Relaxed structures: Fm-3m YSb(100) on Fm-3m SrS(100)

5 cells of YSb(100) on 5 of SrS(100), with [03-1] along [01-3]; the film is strained by −2.7% and −2.7% in the plane and +0.7% along its normal. The learned potential PET-MAD placed the film on the substrate, for up to three pairs of terminations. DFT then relaxed up to 6 Å on each side of the interface, with the rest of the substrate held and the rest of the film rigid, and the same atoms of each slab alone.

The interface (30 S, 20 Sb, 30 Sr and 20 Y atoms), relaxed in r2SCAN+rVV10:
100
Lattice="4.2603 8.5205 0 -8.5205 4.2603 0 0 0 43.2" pbc="T T F"
Sr -2.126 2.133 7.632
S -8.517 4.264 7.586
S -4.257 4.264 7.586
S 0.004 4.264 7.586
Sr -6.387 6.393 7.632
Sr -2.126 6.393 7.632
Sr 2.134 6.393 7.632
S -4.257 8.524 7.586
S 0.004 8.524 7.586
Sr -2.126 10.653 7.632
S -2.127 2.134 10.589
Sr -8.516 4.264 10.574
Sr -4.255 4.264 10.574
Sr 0.005 4.264 10.574
S -6.387 6.395 10.589
S -2.127 6.395 10.589
S 2.133 6.395 10.589
Sr -4.255 8.524 10.574
Sr 0.005 8.524 10.574
S -2.127 10.655 10.589
S 0 0 13.596
Sr -2.13 2.13 13.596
S -4.26 4.26 13.596
S 0 4.26 13.596
Sr -6.39 6.39 13.596
Sr -2.13 6.39 13.596
Sr 2.13 6.39 13.596
S -4.26 8.521 13.596
S 0 8.521 13.596
Sr -2.13 10.651 13.596
Sr 0 0 16.609
S -2.13 2.13 16.609
Sr -4.26 4.26 16.609
Sr 0 4.26 16.609
S -6.39 6.39 16.609
S -2.13 6.39 16.609
S 2.13 6.39 16.609
Sr -4.26 8.521 16.609
Sr 0 8.521 16.609
S -2.13 10.651 16.609
Sr -2.115 2.132 19.609
S -4.286 4.237 19.632
S 0.001 4.258 19.579
Sr -6.393 6.404 19.61
Sr -2.127 6.373 19.61
Sr 2.115 6.385 19.611
S -4.235 8.541 19.634
S -0.022 8.544 19.633
Sr -2.129 10.649 19.608
S -4.239 12.752 19.633
S -2.084 2.123 22.551
Sr -4.271 4.289 22.597
Sr 0.001 4.256 22.593
S -2.135 6.34 22.555
S -6.385 6.432 22.556
S 2.084 6.393 22.56
Sr -4.246 8.486 22.598
Sr 0.033 8.529 22.598
Sr 4.229 8.504 22.597
S -2.125 10.646 22.961
Y -2.107 10.642 25.796
Sb -5.924 5.104 26.037
Sb -2.544 7.66 26.035
Sb 0.877 10.201 26.035
Sb -5.087 11.081 26.036
Sb 0.026 4.25 26.119
Y -2.948 4.692 26.349
Y 0.467 7.225 26.348
Y -0.415 1.276 26.355
Y -5.519 8.07 26.355
Y -5.941 5.069 29.235
Y -2.525 7.691 29.234
Y 0.846 10.218 29.234
Sb -2.103 10.641 29.248
Y -5.053 11.062 29.235
Sb -0.406 1.269 29.349
Y 0.027 4.251 29.271
Sb -2.954 4.683 29.347
Sb 0.46 7.231 29.347
Sb -5.512 8.077 29.349
Y -0.398 1.269 32.449
Sb -3.38 1.697 32.36
Sb 0.029 4.253 32.36
Y -2.954 4.677 32.449
Sb -5.936 5.105 32.36
Y 0.454 7.233 32.449
Sb -2.527 7.661 32.36
Y -5.51 8.085 32.449
Y -2.102 10.641 32.449
Sb -5.084 11.069 32.36
Y -3.382 1.696 35.362
Y 0.026 4.252 35.362
Y -5.938 5.104 35.362
Y -2.53 7.66 35.362
Y -5.086 11.069 35.362
Sb -0.398 1.271 35.655
Sb -2.954 4.679 35.655
Sb 0.454 7.235 35.655
Sb -5.51 8.087 35.655
Sb -2.102 10.643 35.655

The strained slab of Fm-3m YSb(100) alone (20 Sb and 20 Y atoms), relaxed in r2SCAN+rVV10:
40
Lattice="4.2603 8.5205 0 -8.5205 4.2603 0 0 0 23.04" pbc="T T F"
Sb 0.029 4.244 6.721
Sb -5.935 5.096 6.721
Sb -2.527 7.652 6.721
Sb 0.882 10.208 6.721
Sb -5.083 11.06 6.721
Y -0.396 1.262 6.978
Y -2.952 4.67 6.978
Y 0.456 7.226 6.978
Y -5.508 8.078 6.978
Y -2.1 10.634 6.978
Y 0.03 4.244 9.909
Y -5.935 5.096 9.909
Y -2.526 7.652 9.909
Y 0.882 10.208 9.909
Y -5.082 11.06 9.909
Sb -0.396 1.262 10.006
Sb -2.952 4.67 10.006
Sb 0.456 7.226 10.006
Sb -5.509 8.078 10.006
Sb -2.1 10.634 10.006
Sb 0.03 4.244 13.024
Sb -5.935 5.096 13.024
Sb -2.526 7.652 13.024
Sb 0.882 10.208 13.024
Sb -5.083 11.06 13.024
Y -0.396 1.26 13.113
Y -2.953 4.668 13.113
Y 0.456 7.224 13.113
Y -5.509 8.076 13.113
Y -2.101 10.632 13.113
Y 0.027 4.243 16.026
Y -5.937 5.095 16.026
Y -2.529 7.651 16.026
Y 0.879 10.207 16.026
Y -5.085 11.06 16.026
Sb -0.397 1.262 16.319
Sb -2.953 4.67 16.319
Sb 0.455 7.226 16.319
Sb -5.509 8.078 16.319
Sb -2.101 10.634 16.319
